Relaxed crystal structures

Ag2ZnO2 (P41212), relaxed in HSE06:
{"group": "P4_12_12", "cell": {"a": 6.017, "c": 7.961}, "sites": [["Zn", "4a", 0.2929, 0.2929, 0], ["O", "8b", 0.2436, 0.1228, 0.2082], ["Ag", "8b", 0.4956, 0.2448, 0.3762]]}

MgZnPtO4 (Imma), relaxed in HSE06:
{"group": "Imma", "cell": {"a": 5.921, "b": 6.101, "c": 8.503}, "sites": [["Pt", "4a", 0, 0, 0], ["Mg", "4d", 0.25, 0.25, 0.75], ["Zn", "4e", 0, 0.25, 0.353], ["O", "8h", 0, 0.9789, 0.236], ["O", "8i", 0.2232, 0.25, 0.9976]]}

Zn2PtO4 (P21/m), relaxed in HSE06:
{"group": "P2_1/m", "cell": {"a": 6.07, "b": 12.101, "c": 8.524, "beta": 90.08}, "sites": [["Pt", "2a", 0, 0, 0], ["Pt", "4f", 0.2503, 0.1243, 0.2531], ["Pt", "2e", 0.9992, 0.25, 0.505], ["Zn", "2b", 0.5, 0, 0], ["Zn", "4f", 0.7282, 0.1308, 0.7569], ["Zn", "2e", 0.5028, 0.25, 0.5173], ["Zn", "2e", 0.7454, 0.25, 0.1185], ["Zn", "2e", 0.2362, 0.25, 0.8701], ["Zn", "4f", 0.7503, 0.0079, 0.3757], ["O", "4f", 0.2369, 0.1155, 0.0174], ["O", "4f", 0.758, 0.1129, 0.998], ["O", "4f", 0.2414, 0.133, 0.4883], ["O", "4f", 0.7623, 0.1379, 0.51], ["O", "4f", 0.0225, 0.0048, 0.2353], ["O", "4f", 0.4768, 0.0069, 0.2471], ["O", "2e", 0.0236, 0.25, 0.2645], ["O", "2e", 0.4686, 0.25, 0.2593], ["O", "2e", 0.9778, 0.25, 0.7352], ["O", "2e", 0.4997, 0.25, 0.7518]]}

Zn2PtO4 (Cmm2), relaxed in HSE06:
{"group": "Cmm2", "cell": {"a": 11.997, "b": 12.197, "c": 8.572}, "sites": [["Pt", "8f", 0.2511, 0.1254, 0.25], ["Pt", "4d", 0.1259, 0, 0.9974], ["Pt", "4e", 0, 0.3743, 0.7533], ["Zn", "8f", 0.1245, 0.2466, 0.5096], ["Zn", "4d", 0.3804, 0, 1.0009], ["Zn", "4e", 0, 0.1224, 0.7339], ["Zn", "4d", 0.2523, 0, 0.6153], ["Zn", "4c", 0.25, 0.25, 0.8729], ["Zn", "4e", 0, 0.249, 0.1123], ["Zn", "2a", 0, 0, 0.3981], ["Zn", "2b", 0, 0.5, 0.4034], ["O", "8f", 0.2463, 0.1133, 0.0135], ["O", "4e", 0, 0.1084, 0.993], ["O", "4e", 0, 0.3814, 0.9891], ["O", "4d", 0.1396, 0, 0.2384], ["O", "4d", 0.3609, 0, 0.2498], ["O", "8f", 0.1408, 0.2501, 0.2489], ["O", "8f", 0.2519, 0.1329, 0.4809], ["O", "4e", 0, 0.135, 0.5008], ["O", "4e", 0, 0.366, 0.5205], ["O", "8f", 0.1132, 0.2549, 0.7515], ["O", "4d", 0.1218, 0, 0.7673], ["O", "4d", 0.3886, 0, 0.7555]]}

MgZn3Pt2O8 (Cmm2), relaxed in r2SCAN:
{"group": "Cmm2", "cell": {"a": 11.96, "b": 12.207, "c": 8.522}, "sites": [["Pt", "8f", 0.2523, 0.1254, 0.25], ["Pt", "4d", 0.1267, 0, 0.9944], ["Pt", "4e", 0, 0.3739, 0.756], ["Zn", "8f", 0.1241, 0.2457, 0.5103], ["Mg", "4d", 0.3791, 0, 0.0011], ["Mg", "4e", 0, 0.1241, 0.7399], ["Zn", "4d", 0.2521, 0, 0.6157], ["Zn", "4c", 0.25, 0.25, 0.8732], ["Zn", "4e", 0, 0.2494, 0.1115], ["Zn", "2a", 0, 0, 0.4023], ["Zn", "2b", 0, 0.5, 0.4042], ["O", "8f", 0.2493, 0.1132, 0.0099], ["O", "4e", 0, 0.1104, 0.9883], ["O", "4e", 0, 0.3837, 0.9952], ["O", "4d", 0.1391, 0, 0.2392], ["O", "4d", 0.3646, 0, 0.2471], ["O", "8f", 0.1388, 0.249, 0.2499], ["O", "8f", 0.2529, 0.1333, 0.484], ["O", "4e", 0, 0.1346, 0.5048], ["O", "4e", 0, 0.3655, 0.5197], ["O", "8f", 0.1132, 0.2522, 0.7537], ["O", "4d", 0.1198, 0, 0.7606], ["O", "4d", 0.3866, 0, 0.7594]]}

Mg3Zn5Pt4O16 (Cmm2), relaxed in r2SCAN:
{"group": "Cmm2", "cell": {"a": 11.975, "b": 12.211, "c": 8.471}, "sites": [["Pt", "8f", 0.2519, 0.1255, 0.25], ["Pt", "4d", 0.1266, 0, 0.9938], ["Pt", "4e", 0, 0.3737, 0.751], ["Mg", "8f", 0.1239, 0.248, 0.504], ["Mg", "4d", 0.3789, 0, 0.9981], ["Zn", "4e", 0, 0.1224, 0.7289], ["Zn", "4d", 0.2526, 0, 0.6122], ["Zn", "4c", 0.25, 0.25, 0.8692], ["Zn", "4e", 0, 0.2495, 0.1096], ["Zn", "2a", 0, 0, 0.402], ["Zn", "2b", 0, 0.5, 0.402], ["O", "8f", 0.2492, 0.1135, 0.0082], ["O", "4e", 0, 0.1098, 0.9896], ["O", "4e", 0, 0.3835, 0.992], ["O", "4d", 0.1394, 0, 0.239], ["O", "4d", 0.3637, 0, 0.2458], ["O", "8f", 0.1384, 0.2495, 0.2524], ["O", "8f", 0.2515, 0.1347, 0.4857], ["O", "4e", 0, 0.1373, 0.4945], ["O", "4e", 0, 0.3642, 0.5124], ["O", "8f", 0.1142, 0.2533, 0.7461], ["O", "4d", 0.121, 0, 0.7598], ["O", "4d", 0.387, 0, 0.7557]]}

Mg3Zn5Pt4O16 (Cm), relaxed in r2SCAN:
{"group": "Cm", "cell": {"a": 12.202, "b": 11.964, "c": 8.492, "beta": 89.87}, "sites": [["Pt", "4b", 0.1254, 0.2525, 0.25], ["Pt", "4b", 0.8747, 0.2519, 0.2501], ["Pt", "4b", 0.0004, 0.1266, 0.9938], ["Pt", "2a", 0.3746, 0, 0.7553], ["Pt", "2a", 0.6275, 0, 0.7517], ["Zn", "4b", 0.2457, 0.1242, 0.5101], ["Mg", "4b", 0.7526, 0.1237, 0.5045], ["Mg", "4b", 0.0007, 0.3791, 0.9995], ["Mg", "2a", 0.1248, 0, 0.7398], ["Mg", "2a", 0.8765, 0, 0.7375], ["Zn", "4b", -0.0007, 0.2517, 0.6145], ["Zn", "4b", 0.2506, 0.2512, 0.8708], ["Zn", "2a", 0.2499, 0, 0.1113], ["Zn", "2a", 0.7508, 0, 0.1113], ["Zn", "2a", -0.0009, 0, 0.4055], ["Zn", "2a", 0.5002, 0, 0.4034], ["O", "4b", 0.1136, 0.2493, 0.0089], ["O", "4b", 0.887, 0.249, 0.0089], ["O", "2a", 0.1108, 0, 0.9884], ["O", "2a", 0.8898, 0, 0.9875], ["O", "2a", 0.3846, 0, 0.9952], ["O", "2a", 0.6177, 0, 0.9922], ["O", "4b", 0.0004, 0.1392, 0.2391], ["O", "4b", -0.0003, 0.3643, 0.2464], ["O", "4b", 0.2492, 0.1393, 0.2498], ["O", "4b", 0.7508, 0.1379, 0.253], ["O", "4b", 0.1333, 0.2534, 0.4848], ["O", "4b", 0.8656, 0.2514, 0.485], ["O", "2a", 0.135, 0, 0.5038], ["O", "2a", 0.8634, 0, 0.5023], ["O", "2a", 0.3656, 0, 0.5184], ["O", "2a", 0.6362, 0, 0.5136], ["O", "4b", 0.2528, 0.113, 0.754], ["O", "4b", 0.7488, 0.114, 0.7467], ["O", "4b", 0.0006, 0.1195, 0.7595], ["O", "4b", 0.001, 0.3869, 0.7574]]}

Mg3Zn5Pt4O16 (Cm), relaxed in HSE06:
{"group": "Cm", "cell": {"a": 12.171, "b": 11.973, "c": 8.504, "beta": 89.88}, "sites": [["Pt", "4b", 0.1254, 0.2521, 0.25], ["Pt", "4b", 0.8747, 0.2514, 0.2501], ["Pt", "4b", 0.0005, 0.1263, 0.9953], ["Pt", "2a", 0.3751, 0, 0.756], ["Pt", "2a", 0.6271, 0, 0.7522], ["Zn", "4b", 0.2459, 0.1241, 0.5107], ["Mg", "4b", 0.7526, 0.1235, 0.5052], ["Mg", "4b", 0.0007, 0.3789, 0.9997], ["Mg", "2a", 0.1252, 0, 0.7413], ["Mg", "2a", 0.8762, 0, 0.7386], ["Zn", "4b", -0.0006, 0.2517, 0.6155], ["Zn", "4b", 0.2506, 0.2512, 0.8709], ["Zn", "2a", 0.2503, 0, 0.1122], ["Zn", "2a", 0.7505, 0, 0.112], ["Zn", "2a", -0.0008, 0, 0.4058], ["Zn", "2a", 0.5003, 0, 0.4032], ["O", "4b", 0.113, 0.248, 0.0113], ["O", "4b", 0.8877, 0.2476, 0.0113], ["O", "2a", 0.1095, 0, 0.9901], ["O", "2a", 0.8913, 0, 0.9892], ["O", "2a", 0.3847, 0, 0.9937], ["O", "2a", 0.6177, 0, 0.9906], ["O", "4b", 0.0005, 0.1404, 0.2384], ["O", "4b", -0.0003, 0.3622, 0.2467], ["O", "4b", 0.2496, 0.1411, 0.2493], ["O", "4b", 0.7505, 0.1395, 0.2526], ["O", "4b", 0.1331, 0.2535, 0.4825], ["O", "4b", 0.866, 0.2509, 0.4826], ["O", "2a", 0.1348, 0, 0.506], ["O", "2a", 0.8635, 0, 0.5039], ["O", "2a", 0.3664, 0, 0.5213], ["O", "2a", 0.6358, 0, 0.5165], ["O", "4b", 0.2542, 0.1124, 0.7544], ["O", "4b", 0.7475, 0.1134, 0.7472], ["O", "4b", 0.0006, 0.1196, 0.7634], ["O", "4b", 0.001, 0.388, 0.758]]}

Mg3Zn5Pt4O16 (P2), relaxed in HSE06:
{"group": "P2", "cell": {"a": 6.026, "b": 6.003, "c": 8.51, "beta": 90.09}, "sites": [["Zn", "1a", 0, 0.232, 0], ["Mg", "1b", 0, 0.7637, 0.5], ["Mg", "2e", 0.7591, 0.0034, 0.2504], ["Pt", "1c", 0.5, 0.2476, 0], ["Pt", "1d", 0.5, 0.7589, 0.5], ["Pt", "2e", 0.7542, 0.5038, 0.2504], ["Zn", "2e", 0.2498, 0.253, 0.3751], ["Zn", "2e", 0.7514, 0.7507, 0.8738], ["O", "2e", 0.9802, 0.262, 0.2447], ["O", "2e", 0.0188, 0.7456, 0.7422], ["O", "2e", 0.7418, 0.9854, 0.4924], ["O", "2e", 0.2625, 0.0171, 0.9915], ["O", "2e", 0.5224, 0.2578, 0.2358], ["O", "2e", 0.4776, 0.7491, 0.7355], ["O", "2e", 0.7454, 0.527, 0.4861], ["O", "2e", 0.2574, 0.4807, 0.9846]]}

Mg3Zn5Pt4O16 (P2/m), relaxed in HSE06:
{"group": "P2/m", "cell": {"a": 5.913, "b": 6.103, "c": 8.551, "beta": 90.34}, "sites": [["Zn", "1a", 0, 0, 0], ["Mg", "1d", 0.5, 0, 0], ["Mg", "1f", 0, 0.5, 0.5], ["Mg", "1h", 0.5, 0.5, 0.5], ["Pt", "4o", 0.7481, 0.2502, 0.2513], ["Zn", "2m", 0.7499, 0, 0.6021], ["Zn", "2n", 0.7525, 0.5, 0.8965], ["O", "4o", 0.7493, 0.7289, 0.4858], ["O", "4o", 0.7477, 0.7688, 0.0167], ["O", "2m", 0.9703, 0, 0.2521], ["O", "2m", 0.5245, 0, 0.2478], ["O", "2n", 0.9722, 0.5, 0.2535], ["O", "2n", 0.5243, 0.5, 0.253]]}
